Relaxed structures from a DFT study of an O vacancy holding one H in amorphous In-Ga oxide (In:Ga = 2:1)

They can include metastable forms and reference structures, such as a clean host or a free molecule. Learned potentials proposed many of the starting structures, and made any amorphous part.

A periodic cell (Ga24HIn48O107, charge +1), relaxed in HSE06:
180
Lattice="13.2815 0 0 0 13.2815 0 0 0 13.2815" pbc="T T T"
H 6.547 0.345 0.147
O 3.267 0.57 0.218
O 8.312 4.625 0.194
In 10.022 6.205 0.232
O 12.721 9.217 0.177
In 0.248 11.142 0.198
Ga 1.692 1.612 0.262
Ga 7.489 11.486 0.261
In 8.7 2.339 0.397
O 5.348 4.003 0.368
In 3.863 11.954 0.367
In 11.969 0.824 0.497
In 3.302 8.667 0.52
In 4.734 2.017 0.581
Ga 12.682 4.168 0.645
In 3.196 4.94 0.585
O 6.954 7.576 0.635
O 0.03 2.405 0.742
O 4.346 6.717 0.75
O 2.272 10.7 0.857
O 5.824 12.119 0.991
O 2.801 2.918 1.213
O 10.426 1.871 1.397
Ga 6.86 4.401 1.388
O 12.181 6.816 1.385
In 8.584 8.583 1.595
O 11.661 12.361 1.587
O 7.658 10.445 1.848
O 4.705 9.338 1.871
O 7.584 2.783 2.02
In 11.95 8.798 2.053
In 9.578 11.753 2.122
O 9.597 6.749 2.246
O 11.984 4.299 2.341
O 2.079 8.136 2.266
In 5.593 7.441 2.393
O 5.09 1.357 2.515
O 2.539 5.141 2.514
O 13.275 10.499 2.494
O 10.154 9.679 2.664
O 6.576 5.534 2.763
In 5.778 10.851 2.812
In 2.052 10.141 2.899
O 8.776 0.083 3.208
In 7.021 1.163 3.223
In 10.78 2.858 3.203
Ga 2.699 3.333 3.176
Ga 12.393 11.954 3.306
O 2.311 1.384 3.45
In 11.432 6 3.366
Ga 2.573 6.753 3.376
O 7.269 8.159 3.454
O 3.636 11.475 3.549
In 3.962 0.212 3.808
In 8.283 6.272 3.826
O 9.656 4.628 3.96
O 4.311 6.967 3.988
O 11.941 7.961 4.019
O 6.166 12.635 4.031
O 12.293 1.699 4.126
O 10.747 11.706 4.13
O 1.242 3.442 4.336
O 4.237 3.701 4.261
O 0.471 12.603 4.34
Ga 0.826 1.505 4.519
O 1.355 6.549 4.739
O 5.805 10.108 4.797
O 6.912 2.384 4.913
In 10.588 9.521 4.883
O 1.919 9.766 4.928
O 9.941 2.148 5.046
In 9.665 0.007 5.074
In 5.103 5.455 5.177
Ga 7.351 8.911 5.187
O 12.26 5.231 5.26
O 9.072 7.796 5.304
Ga 5.143 2.54 5.387
Ga 0.804 4.868 5.351
In 8.495 3.641 5.492
O 7.214 5.434 5.542
In 0.297 8.202 5.524
O 8.217 10.581 5.516
O 12.667 10.079 5.555
In 3.783 10.648 5.648
Ga 0.781 11.238 5.603
Ga 6.717 11.779 5.564
O 4.429 0.913 5.71
Ga 11.814 1.845 5.956
O 0.435 1.495 6.365
O 11.124 0.243 6.515
O 2.2 11.922 6.565
O 8.144 12.852 6.55
O 3.836 6.02 6.748
O 6.81 8.175 6.82
O 5.047 3.648 6.853
O 9.743 5.061 6.946
Ga 11.474 5.703 6.855
O 11.938 7.542 6.875
O 4.132 9.151 6.947
O 10.353 10.027 6.935
O 5.356 11.705 6.872
O 1.275 4.484 7.091
In 8.313 6.707 7.125
O 11.655 3.188 7.26
O 1.449 7.903 7.325
Ga 8.915 11.1 7.301
Ga 3.258 7.64 7.359
O 8.324 2.841 7.526
In 4.71 0.213 7.742
In 1.256 0.143 7.78
In 3.24 4.327 7.875
Ga 10.995 8.729 8.014
In 5.855 9.629 8.033
Ga 9.988 3.454 8.122
O 2.96 1.233 8.156
O 13.082 11.926 8.168
In 8.324 0.74 8.399
In 6.482 3.598 8.418
O 6.241 1.414 8.535
In 0.116 3.321 8.473
O 7.654 10.548 8.505
In 11.477 13.217 8.512
O 12.223 5.542 8.58
O 7.281 5.593 8.616
O 9.624 7.623 8.577
O 9.687 12.183 8.72
In 0.166 7.214 8.768
O 10.212 1.616 8.993
O 3.959 7.494 9.102
O 13.164 1.196 9.245
O 12.396 9.009 9.204
O 2.067 3.415 9.412
O 4.732 4.559 9.384
In 5.694 6.519 9.527
O 4.901 10.428 9.641
In 0.308 10.716 9.741
O 9.963 4.156 9.828
O 2.197 10 10.021
O 4.402 13.119 9.976
O 6.671 8.339 10.127
In 2.964 1.48 10.236
O 1.414 6.439 10.192
In 8.407 11.325 10.311
Ga 3.429 11.471 10.323
O 1.71 12.711 10.327
O 7.781 13.274 10.317
In 8.671 7.976 10.392
O 12.69 3.78 10.511
O 6.734 3.274 10.571
In 11.363 5.517 10.627
In 2.752 8.05 10.654
O 9.709 9.738 10.662
In 6.154 1.118 10.775
In 10.973 2.435 10.81
Ga 0.363 0.537 11.145
In 1.422 4.47 11.118
Ga 5.589 9.795 11.223
Ga 4.992 4.099 11.255
In 8.271 4.441 11.293
O 9.324 6.264 11.371
O 12.11 7.281 11.413
O 4.496 2.263 11.466
O 6.108 5.724 11.491
O 12.584 10.978 11.528
O 11.858 0.799 11.674
O 1.505 1.986 11.68
O 9.182 2.526 11.779
O 3.355 4.832 11.837
In 11.328 9.236 11.839
O 4.642 8.332 11.948
O 7.113 10.633 11.904
O 4.122 10.923 11.962
O 1.905 8.018 12.508
Ga 5.706 6.995 12.743
O 11.303 4.713 12.76
O 6.619 1.212 12.989
In 0.158 7.127 13.035
O 0.862 5.089 13.131
O 0.594 13.191 13.154
O 9.93 8.332 13.255

A periodic cell (Ga24HIn48O107, charge +1), relaxed in r2SCAN:
180
Lattice="13.2815 0 0 0 13.2815 0 0 0 13.2815" pbc="T T T"
O 10.067 8.441 0.075
O 12.737 9.17 0.146
Ga 6.829 11.998 0.11
O 3.272 0.649 0.152
O 5.519 3.871 0.178
O 8.398 4.855 0.199
Ga 1.774 1.73 0.269
In 10.05 6.24 0.267
In 0.102 11.137 0.252
In 3.486 11.979 0.32
In 8.719 1.278 0.416
In 12.073 0.828 0.531
In 4.93 1.869 0.542
In 3.186 4.939 0.584
O 6.981 7.695 0.563
In 3.326 8.641 0.567
Ga 12.681 4.173 0.659
O 4.417 6.656 0.713
O 0.113 2.428 0.778
O 2.124 10.586 0.891
O 2.93 2.935 1.233
O 5.33 12.032 1.188
Ga 7.029 4.263 1.265
O 12.137 6.741 1.318
O 10.523 1.89 1.353
In 8.492 8.795 1.48
O 7.703 10.886 1.467
O 11.718 12.31 1.56
O 7.591 2.536 1.689
In 11.702 8.74 1.926
O 4.75 9.209 1.912
In 9.576 11.861 2.117
O 9.66 6.911 2.259
O 2.098 8.086 2.297
O 12.047 4.289 2.377
In 5.638 7.322 2.365
O 2.578 5.135 2.538
O 13.154 10.389 2.536
O 5.081 1.449 2.572
O 6.682 5.44 2.64
O 10.006 9.786 2.66
In 5.745 10.778 2.795
In 1.932 10.082 2.954
O 8.837 0.205 3.219
In 7.029 1.215 3.231
In 10.777 2.843 3.163
Ga 2.753 3.31 3.175
O 7.279 8.279 3.34
Ga 12.399 11.9 3.338
O 2.325 1.348 3.433
In 11.449 5.993 3.381
Ga 2.619 6.73 3.423
O 3.571 11.412 3.597
In 8.309 6.321 3.731
In 3.99 0.158 3.766
O 9.669 4.655 3.909
O 4.376 6.93 4.011
O 11.906 7.989 3.966
O 6.198 12.623 3.972
O 12.295 1.657 4.123
O 10.745 11.735 4.15
O 1.265 3.42 4.321
O 4.235 3.707 4.32
O 0.49 12.546 4.36
Ga 0.837 1.494 4.504
O 1.385 6.533 4.775
O 5.808 10.101 4.784
O 6.957 2.453 4.899
In 10.559 9.545 4.871
O 1.859 9.72 4.992
In 9.696 0.05 5.09
O 9.979 2.205 5.069
Ga 7.351 8.929 5.147
O 12.284 5.22 5.274
In 5.126 5.44 5.253
O 9.05 7.829 5.259
Ga 5.174 2.529 5.389
Ga 0.834 4.839 5.356
In 8.547 3.71 5.506
O 7.251 5.495 5.491
In 0.261 8.181 5.514
O 8.22 10.604 5.491
Ga 6.702 11.783 5.528
O 12.614 10.071 5.613
In 3.752 10.629 5.647
O 4.502 0.877 5.686
Ga 0.741 11.218 5.689
Ga 11.826 1.879 5.959
O 0.442 1.506 6.361
O 8.14 12.874 6.525
O 11.091 0.308 6.587
O 2.201 11.905 6.609
O 3.849 6.006 6.809
O 6.827 8.219 6.803
O 5.118 3.621 6.883
Ga 11.491 5.688 6.867
O 11.906 7.54 6.863
O 4.126 9.114 6.921
O 10.31 10.046 6.948
O 5.358 11.677 6.852
O 9.75 5.057 6.971
O 1.301 4.464 7.1
In 8.314 6.726 7.084
O 11.665 3.214 7.286
Ga 8.879 11.125 7.291
Ga 3.219 7.63 7.376
O 1.412 7.907 7.355
O 8.359 2.854 7.547
In 4.738 0.193 7.728
In 1.29 0.167 7.782
In 3.277 4.281 7.901
Ga 10.976 8.735 7.992
In 5.837 9.616 8.04
O 3.012 1.286 8.123
O 13.081 11.928 8.124
Ga 10.018 3.459 8.194
In 8.41 0.789 8.306
In 0.133 3.321 8.49
In 6.528 3.588 8.494
O 7.587 10.687 8.524
O 6.335 1.316 8.586
O 12.213 5.545 8.601
O 7.282 5.621 8.579
O 9.612 7.622 8.551
In 11.513 13.254 8.574
O 9.675 12.217 8.731
In 0.146 7.232 8.835
O 10.253 1.642 9.079
O 3.98 7.533 9.101
O 12.329 9.031 9.237
O 13.23 1.191 9.259
O 2.088 3.408 9.427
O 4.773 4.507 9.438
In 5.681 6.498 9.518
O 4.834 10.445 9.614
In 0.287 10.731 9.727
O 9.935 4.114 9.933
O 4.421 13.118 9.947
O 2.158 9.98 10.026
O 6.646 8.41 10.097
In 2.987 1.522 10.224
O 1.469 6.416 10.172
In 8.46 11.332 10.321
Ga 3.378 11.482 10.301
O 1.746 12.707 10.298
In 8.626 7.899 10.356
O 8.071 0.205 10.478
O 12.713 3.783 10.52
O 6.802 3.223 10.625
In 11.365 5.522 10.645
In 2.775 8.048 10.668
O 9.638 9.689 10.702
In 6.106 1.037 10.785
H 8.616 0.878 11.002
In 11.003 2.478 10.971
In 1.452 4.471 11.134
Ga 0.414 0.524 11.181
Ga 5.552 9.864 11.204
Ga 5.083 4.079 11.381
O 9.394 6.285 11.388
O 12.209 7.275 11.364
O 4.516 2.243 11.48
In 8.347 4.314 11.481
O 6.173 5.756 11.47
O 12.525 11.011 11.507
O 11.905 0.775 11.69
O 1.514 2.018 11.68
O 3.4 4.837 11.839
In 11.364 9.207 11.754
O 6.97 10.956 11.823
O 9.144 2.239 11.892
O 4.664 8.386 11.96
O 4.061 10.97 11.957
O 1.976 7.933 12.536
O 11.306 4.644 12.732
Ga 5.748 7.03 12.702
O 6.548 0.564 12.863
In 0.198 7.123 13.055
O 0.67 13.148 13.137
O 0.893 5.071 13.155

A periodic cell (Ga24HIn48O107, charge +1), relaxed in HSE06:
180
Lattice="13.2815 0 0 0 13.2815 0 0 0 13.2815" pbc="T T T"
O 10.033 8.421 0.073
Ga 6.807 11.99 0.1
O 3.26 0.664 0.229
O 5.557 3.824 0.154
O 8.41 4.848 0.183
O 12.705 9.18 0.154
In 0.096 11.126 0.247
Ga 1.797 1.781 0.268
In 10.036 6.248 0.259
In 3.469 11.994 0.283
In 8.776 1.233 0.432
In 12.097 0.828 0.536
In 4.952 1.851 0.54
In 3.143 4.963 0.587
O 6.974 7.697 0.563
In 3.323 8.633 0.593
Ga 12.682 4.187 0.66
O 4.408 6.651 0.715
O 0.123 2.438 0.761
O 2.13 10.596 0.889
O 2.939 2.97 1.248
Ga 7.052 4.234 1.248
O 5.301 11.994 1.166
O 12.157 6.768 1.334
O 10.564 1.88 1.391
In 8.478 8.801 1.481
O 7.688 10.882 1.457
O 11.725 12.313 1.555
O 7.616 2.503 1.669
In 11.697 8.744 1.937
O 4.764 9.188 1.914
In 9.557 11.881 2.086
O 9.67 6.896 2.259
O 2.123 8.112 2.325
O 12.057 4.307 2.378
In 5.65 7.303 2.358
O 2.579 5.157 2.546
O 13.157 10.381 2.528
O 5.103 1.435 2.564
O 6.715 5.434 2.604
O 10.003 9.801 2.633
In 5.716 10.781 2.788
In 1.931 10.106 2.949
In 7.043 1.213 3.228
In 10.809 2.859 3.177
Ga 2.781 3.34 3.191
O 8.822 0.172 3.254
O 7.282 8.26 3.336
Ga 12.39 11.887 3.321
In 11.451 6.005 3.376
Ga 2.63 6.746 3.438
O 2.354 1.384 3.483
O 3.562 11.433 3.618
In 8.315 6.314 3.721
In 4.003 0.173 3.771
O 9.682 4.657 3.922
O 4.396 6.909 4.004
O 11.891 7.998 3.969
O 6.191 12.622 3.962
O 10.745 11.724 4.148
O 12.334 1.72 4.153
O 4.272 3.725 4.322
O 0.477 12.533 4.335
O 1.309 3.462 4.358
Ga 0.867 1.563 4.538
O 1.39 6.558 4.785
O 5.798 10.103 4.768
O 6.973 2.46 4.886
In 10.563 9.551 4.863
O 1.86 9.727 4.977
In 9.71 0.042 5.093
O 9.991 2.199 5.064
Ga 7.344 8.929 5.136
O 12.292 5.239 5.28
In 5.132 5.45 5.273
O 9.037 7.83 5.252
Ga 5.199 2.543 5.392
Ga 0.839 4.872 5.383
In 8.56 3.705 5.502
O 7.252 5.489 5.475
In 0.258 8.191 5.519
O 8.196 10.604 5.501
Ga 6.691 11.778 5.511
O 12.619 10.066 5.618
Ga 0.743 11.218 5.649
O 4.53 0.892 5.684
In 3.742 10.63 5.653
Ga 11.834 1.882 5.971
O 0.453 1.504 6.383
O 8.157 12.872 6.526
O 11.108 0.305 6.577
O 2.174 11.893 6.611
O 3.85 6.01 6.815
O 11.901 7.537 6.848
O 6.816 8.228 6.791
O 5.35 11.689 6.838
O 5.117 3.619 6.896
Ga 11.482 5.693 6.869
O 4.117 9.121 6.931
O 10.299 10.042 6.933
O 9.745 5.058 6.974
O 1.301 4.473 7.123
In 8.294 6.73 7.069
O 11.67 3.214 7.3
Ga 8.872 11.123 7.285
Ga 3.22 7.634 7.395
O 1.412 7.891 7.354
O 8.359 2.86 7.549
In 4.746 0.209 7.719
In 1.28 0.145 7.795
In 3.285 4.294 7.912
Ga 10.968 8.724 7.969
In 5.838 9.629 8.024
O 3.001 1.255 8.123
Ga 10.017 3.464 8.19
O 13.071 11.932 8.183
In 8.405 0.788 8.298
In 0.146 3.294 8.492
In 6.529 3.599 8.503
O 7.241 5.636 8.546
O 9.579 7.643 8.525
O 7.582 10.685 8.519
O 6.344 1.319 8.584
O 12.184 5.573 8.612
In 11.503 13.243 8.562
O 9.669 12.208 8.731
In 0.147 7.221 8.819
O 10.246 1.624 9.061
O 3.946 7.501 9.128
O 12.328 9.005 9.205
O 13.219 1.19 9.257
O 2.092 3.411 9.426
O 4.774 4.502 9.444
In 5.667 6.496 9.534
O 4.817 10.414 9.602
In 0.256 10.69 9.734
O 9.957 4.087 9.939
O 4.439 13.111 9.913
O 2.137 9.988 10.038
O 6.646 8.392 10.111
In 2.991 1.516 10.209
O 1.433 6.447 10.208
In 8.622 7.881 10.342
In 8.451 11.314 10.309
Ga 3.377 11.489 10.277
O 1.772 12.734 10.296
O 8.063 0.188 10.469
O 12.718 3.784 10.512
O 6.819 3.234 10.623
In 11.368 5.514 10.658
In 2.759 8.069 10.687
O 9.614 9.674 10.716
In 6.103 1.028 10.775
In 11.017 2.441 10.931
H 8.616 0.833 10.998
In 1.452 4.486 11.12
Ga 0.434 0.515 11.196
Ga 5.543 9.868 11.196
O 4.521 2.228 11.448
Ga 5.086 4.07 11.396
O 9.383 6.264 11.361
O 12.167 7.283 11.386
In 8.387 4.259 11.494
O 6.121 5.768 11.477
O 12.51 10.972 11.505
O 11.929 0.785 11.701
O 1.535 2.005 11.68
In 11.325 9.202 11.783
O 6.964 10.954 11.808
O 9.188 2.219 11.911
O 3.384 4.792 11.86
O 4.061 11.006 11.929
O 4.649 8.409 11.976
O 1.971 7.936 12.56
O 11.315 4.687 12.746
Ga 5.733 7.046 12.705
O 6.499 0.536 12.837
In 0.177 7.137 13.043
O 0.885 5.088 13.144
O 0.665 13.116 13.121

A periodic cell (Ga24HIn48O107, charge +1), relaxed in r2SCAN:
180
Lattice="13.2815 0 0 0 13.2815 0 0 0 13.2815" pbc="T T T"
O 5.813 3.595 0.036
In 8.533 1.696 0.057
O 8.412 4.644 0.051
Ga 6.736 11.938 0.053
O 0.516 12.977 0.059
In 9.587 6.346 0.181
O 10.052 8.45 0.201
In 3.328 11.964 0.24
O 7.359 7.552 0.267
Ga 1.849 1.911 0.422
O 12.689 8.968 0.426
In 4.869 1.821 0.481
Ga 12.43 3.863 0.451
In 2.957 5.277 0.473
In 13.233 10.97 0.515
O 3.144 0.612 0.727
O 4.613 6.633 0.707
In 3.34 8.62 0.743
O 2.141 10.456 0.92
O 10.3 1.388 1.042
O 11.338 11.936 0.986
O 3.072 3.185 1.135
O 5.236 11.982 1.109
In 12.193 0.57 1.232
Ga 7.086 4.208 1.244
O 0.306 2.241 1.333
O 7.906 11.147 1.322
In 8.311 9.033 1.375
O 5.108 9.159 1.724
O 7.933 2.605 1.888
O 12.708 6.655 1.903
In 11.455 8.389 2.04
O 11.616 3.855 2.11
O 9.921 6.733 2.279
In 9.78 11.773 2.3
O 5.197 1.469 2.518
O 2.862 5.436 2.506
O 6.812 5.45 2.537
In 5.641 7.219 2.451
O 2.389 8.353 2.634
O 9.841 9.685 2.743
In 10.183 2.513 2.841
In 5.587 10.846 2.82
O 0.122 11.156 2.759
Ga 2.833 3.592 3.052
O 9.042 0.273 3.227
In 7.103 1.091 3.203
In 1.934 10.296 3.189
O 12.144 1.087 3.28
In 11.544 5.578 3.263
O 7.336 8.215 3.256
O 2.249 1.708 3.401
In 3.762 0.348 3.519
Ga 0.408 2.129 3.516
Ga 2.708 6.863 3.63
O 3.617 11.558 3.603
O 1.032 3.941 3.661
In 8.415 6.299 3.707
O 9.57 4.502 3.839
O 6.445 12.505 3.896
O 11.901 8.205 4.099
O 4.498 6.993 4.19
O 4.212 3.81 4.32
O 10.808 11.666 4.27
Ga 12.653 11.726 4.362
O 5.791 10.047 4.75
O 7.008 2.38 4.837
O 1.445 6.607 4.92
In 10.385 9.435 4.892
O 10.147 2.195 5.002
Ga 7.291 8.855 5.114
In 9.832 0.047 5.157
Ga 5.203 2.538 5.243
O 12.281 5.232 5.221
Ga 0.829 4.84 5.262
O 8.991 7.758 5.253
O 1.987 9.89 5.281
O 0.689 12.661 5.269
O 4.455 0.887 5.445
O 0.227 2.178 5.436
In 8.554 3.679 5.503
In 5.152 5.484 5.457
O 7.272 5.468 5.455
O 8.256 10.473 5.506
Ga 6.849 11.743 5.507
In 0.249 8.279 5.565
O 12.805 10.3 5.65
In 3.901 10.672 5.777
Ga 11.786 2.059 6.001
O 11.346 0.348 6.523
Ga 0.973 11.237 6.506
O 8.285 12.808 6.524
In 1.449 0.851 6.652
O 5.197 3.633 6.75
Ga 11.489 5.69 6.847
O 11.902 7.549 6.84
O 6.767 8.121 6.762
O 5.554 11.685 6.836
O 1.381 4.327 6.939
O 9.724 5.106 6.919
O 10.421 10.05 6.911
O 2.683 12.138 6.937
O 3.888 5.989 7.041
In 8.275 6.677 7.094
O 4.165 9.1 7.059
O 11.61 3.428 7.24
Ga 9.007 11.118 7.334
In 4.578 0.166 7.524
O 8.379 2.821 7.505
Ga 3.199 7.643 7.536
O 1.395 7.989 7.457
O 3.079 1.692 7.787
In 3.292 4.027 7.841
Ga 10.991 8.719 7.991
In 5.934 9.559 8.093
O 0.04 11.736 8.118
O 0.175 1.382 8.23
Ga 9.992 3.488 8.199
In 8.467 0.737 8.404
O 6.276 1.287 8.409
In 6.501 3.474 8.425
In 0.088 3.494 8.453
O 9.577 7.657 8.519
O 7.779 10.473 8.543
In 11.813 0.007 8.56
O 7.223 5.539 8.586
O 12.283 5.592 8.582
O 9.845 12.226 8.712
O 10.339 1.693 8.957
In 0.155 7.291 8.964
O 12.316 9.063 9.226
O 3.885 7.511 9.29
O 4.729 4.33 9.412
O 2.011 3.367 9.473
In 5.551 6.367 9.465
O 4.874 10.501 9.583
O 4.22 13.161 9.659
In 0.323 10.691 9.849
O 9.949 4.241 9.859
In 2.745 1.419 10.036
O 6.537 8.355 10.066
Ga 3.366 11.478 10.214
O 7.84 0.008 10.312
O 1.433 6.362 10.286
In 8.554 8.024 10.278
O 2.181 9.885 10.26
In 8.514 11.355 10.317
O 12.664 3.783 10.496
O 1.757 12.661 10.511
In 6.033 0.939 10.577
O 6.742 3.124 10.577
O 12.158 0.453 10.715
In 11.338 5.577 10.684
O 9.642 9.706 10.829
In 11.122 2.294 10.895
In 2.715 7.918 10.931
In 1.424 4.388 11.164
In 8.269 4.41 11.22
Ga 5.507 9.889 11.191
O 9.287 6.379 11.302
O 12.303 7.358 11.311
Ga 5.074 3.925 11.375
O 6.116 5.708 11.434
O 4.447 2.003 11.488
Ga 0.468 0.223 11.568
O 9.241 2.493 11.669
O 12.666 10.808 11.673
O 1.469 1.864 11.843
O 3.416 4.708 11.845
In 11.364 9.179 11.893
O 6.991 10.83 11.861
O 4.189 11.249 11.868
O 4.624 8.464 12.064
Ga 5.835 7.071 12.649
H 11.962 2.651 12.714
O 11.419 5.306 12.869
O 2.07 7.365 12.912
O 6.777 0.528 12.992
O 0.781 4.781 13.162
In 13.255 6.848 13.193

A periodic cell (Ga24HIn48O107, charge +1), relaxed in HSE06:
180
Lattice="13.2815 0 0 0 13.2815 0 0 0 13.2815" pbc="T T T"
O 5.827 3.597 0.041
O 0.517 12.971 0.036
In 8.57 1.683 0.088
O 8.415 4.676 0.06
Ga 6.786 11.949 0.073
In 9.664 6.306 0.194
O 10.022 8.412 0.215
In 3.359 11.961 0.277
Ga 1.876 1.918 0.374
Ga 12.473 3.845 0.438
O 7.234 7.603 0.366
In 4.896 1.831 0.482
In 2.951 5.264 0.459
O 12.653 8.997 0.453
In 13.235 10.982 0.526
O 3.181 0.627 0.628
O 4.557 6.656 0.702
In 3.295 8.615 0.761
O 2.144 10.479 0.934
O 11.378 11.971 1.023
O 10.314 1.376 1.091
O 3.087 3.183 1.124
O 5.272 11.939 1.103
In 12.229 0.606 1.217
O 0.305 2.281 1.207
Ga 7.102 4.206 1.248
O 7.99 11.146 1.276
In 8.321 9.034 1.383
O 5.022 9.17 1.778
O 7.939 2.601 1.889
O 12.676 6.657 1.88
O 11.617 3.874 2.081
In 11.453 8.387 2.058
O 9.925 6.718 2.295
In 9.813 11.775 2.305
In 5.676 7.24 2.397
O 5.213 1.427 2.506
O 2.786 5.421 2.48
O 6.821 5.458 2.527
O 2.334 8.353 2.637
O 9.851 9.688 2.741
In 5.537 10.848 2.848
O 0.139 11.131 2.789
In 10.24 2.52 2.859
Ga 2.83 3.586 3.033
O 9.038 0.235 3.248
In 7.12 1.084 3.202
In 1.955 10.3 3.205
O 12.192 1.148 3.251
O 2.253 1.68 3.337
In 11.543 5.565 3.251
O 7.335 8.23 3.264
In 3.785 0.363 3.558
Ga 0.451 2.094 3.627
Ga 2.711 6.857 3.599
O 3.606 11.591 3.599
O 1.056 3.894 3.724
In 8.409 6.29 3.706
O 9.576 4.494 3.847
O 6.445 12.5 3.893
O 4.505 6.954 4.121
O 11.897 8.24 4.104
O 4.227 3.801 4.284
O 10.825 11.657 4.286
Ga 12.667 11.659 4.393
O 7.018 2.381 4.824
O 5.772 10.059 4.767
O 1.443 6.613 4.893
In 10.346 9.417 4.883
O 10.172 2.179 4.998
Ga 7.272 8.858 5.115
In 9.838 0.034 5.161
Ga 5.221 2.554 5.234
O 12.284 5.236 5.207
O 8.979 7.746 5.243
Ga 0.836 4.865 5.274
O 2.019 9.915 5.289
O 0.653 12.646 5.312
In 5.152 5.483 5.422
O 7.268 5.453 5.441
O 4.458 0.918 5.458
O 0.239 2.123 5.507
In 8.564 3.671 5.498
O 8.24 10.47 5.507
Ga 6.839 11.744 5.508
In 0.247 8.264 5.551
O 12.837 10.262 5.695
In 3.906 10.673 5.83
Ga 11.785 2.038 6.046
Ga 0.975 11.223 6.533
O 8.295 12.8 6.525
O 11.303 0.347 6.564
In 1.428 0.792 6.738
O 5.189 3.64 6.74
Ga 11.484 5.668 6.839
O 11.917 7.523 6.832
O 6.772 8.121 6.758
O 5.53 11.736 6.817
O 9.718 5.104 6.916
O 10.403 10.027 6.896
O 1.374 4.345 6.951
O 3.873 5.98 6.985
O 2.661 12.136 6.974
In 8.266 6.671 7.08
O 4.189 9.095 7.093
O 11.604 3.432 7.249
Ga 9.002 11.11 7.332
O 1.418 7.971 7.417
In 4.588 0.199 7.532
O 8.387 2.822 7.497
Ga 3.22 7.628 7.526
O 3.065 1.682 7.807
In 3.295 4.039 7.833
Ga 10.995 8.697 7.966
O 0.021 11.729 8.146
O 0.129 1.386 8.245
Ga 9.988 3.487 8.212
In 5.947 9.504 8.151
In 8.473 0.732 8.397
O 6.286 1.316 8.401
In 6.506 3.496 8.41
In 0.093 3.488 8.453
O 7.202 5.542 8.547
O 9.567 7.661 8.5
O 7.76 10.486 8.531
O 12.275 5.592 8.578
In 11.793 13.275 8.589
O 9.831 12.211 8.72
In 0.168 7.272 8.887
O 10.324 1.694 8.976
O 12.33 9.02 9.194
O 3.868 7.455 9.287
O 4.736 4.336 9.398
O 2.018 3.387 9.462
In 5.566 6.364 9.483
O 4.86 10.498 9.593
O 4.238 13.181 9.657
O 9.963 4.241 9.871
In 0.289 10.656 9.854
O 6.559 8.312 10.015
In 2.777 1.443 10.052
O 2.165 9.897 10.224
Ga 3.34 11.505 10.193
O 1.391 6.418 10.291
In 8.568 7.999 10.268
In 8.486 11.342 10.305
O 7.819 13.279 10.285
In 6.048 0.969 10.546
O 12.679 3.793 10.482
O 1.763 12.678 10.471
O 6.764 3.166 10.561
O 12.158 0.45 10.718
In 11.356 5.576 10.685
In 11.134 2.296 10.901
In 2.706 7.956 10.907
O 9.606 9.697 10.854
In 1.432 4.444 11.126
In 8.307 4.385 11.249
Ga 5.446 9.969 11.24
O 9.28 6.368 11.316
Ga 5.086 3.941 11.369
O 12.24 7.367 11.368
Ga 0.484 0.223 11.545
O 4.49 2.022 11.469
O 6.08 5.733 11.451
O 9.259 2.484 11.702
O 12.649 10.776 11.675
O 1.494 1.85 11.8
O 3.41 4.697 11.84
In 11.326 9.182 11.93
O 6.966 10.859 11.855
O 4.132 11.273 11.861
O 4.608 8.496 12.052
Ga 5.788 7.1 12.649
H 11.928 2.635 12.681
O 11.43 5.261 12.849
O 2.048 7.417 12.878
O 6.828 0.528 13.033
O 0.793 4.82 13.123
In 13.259 6.874 13.189
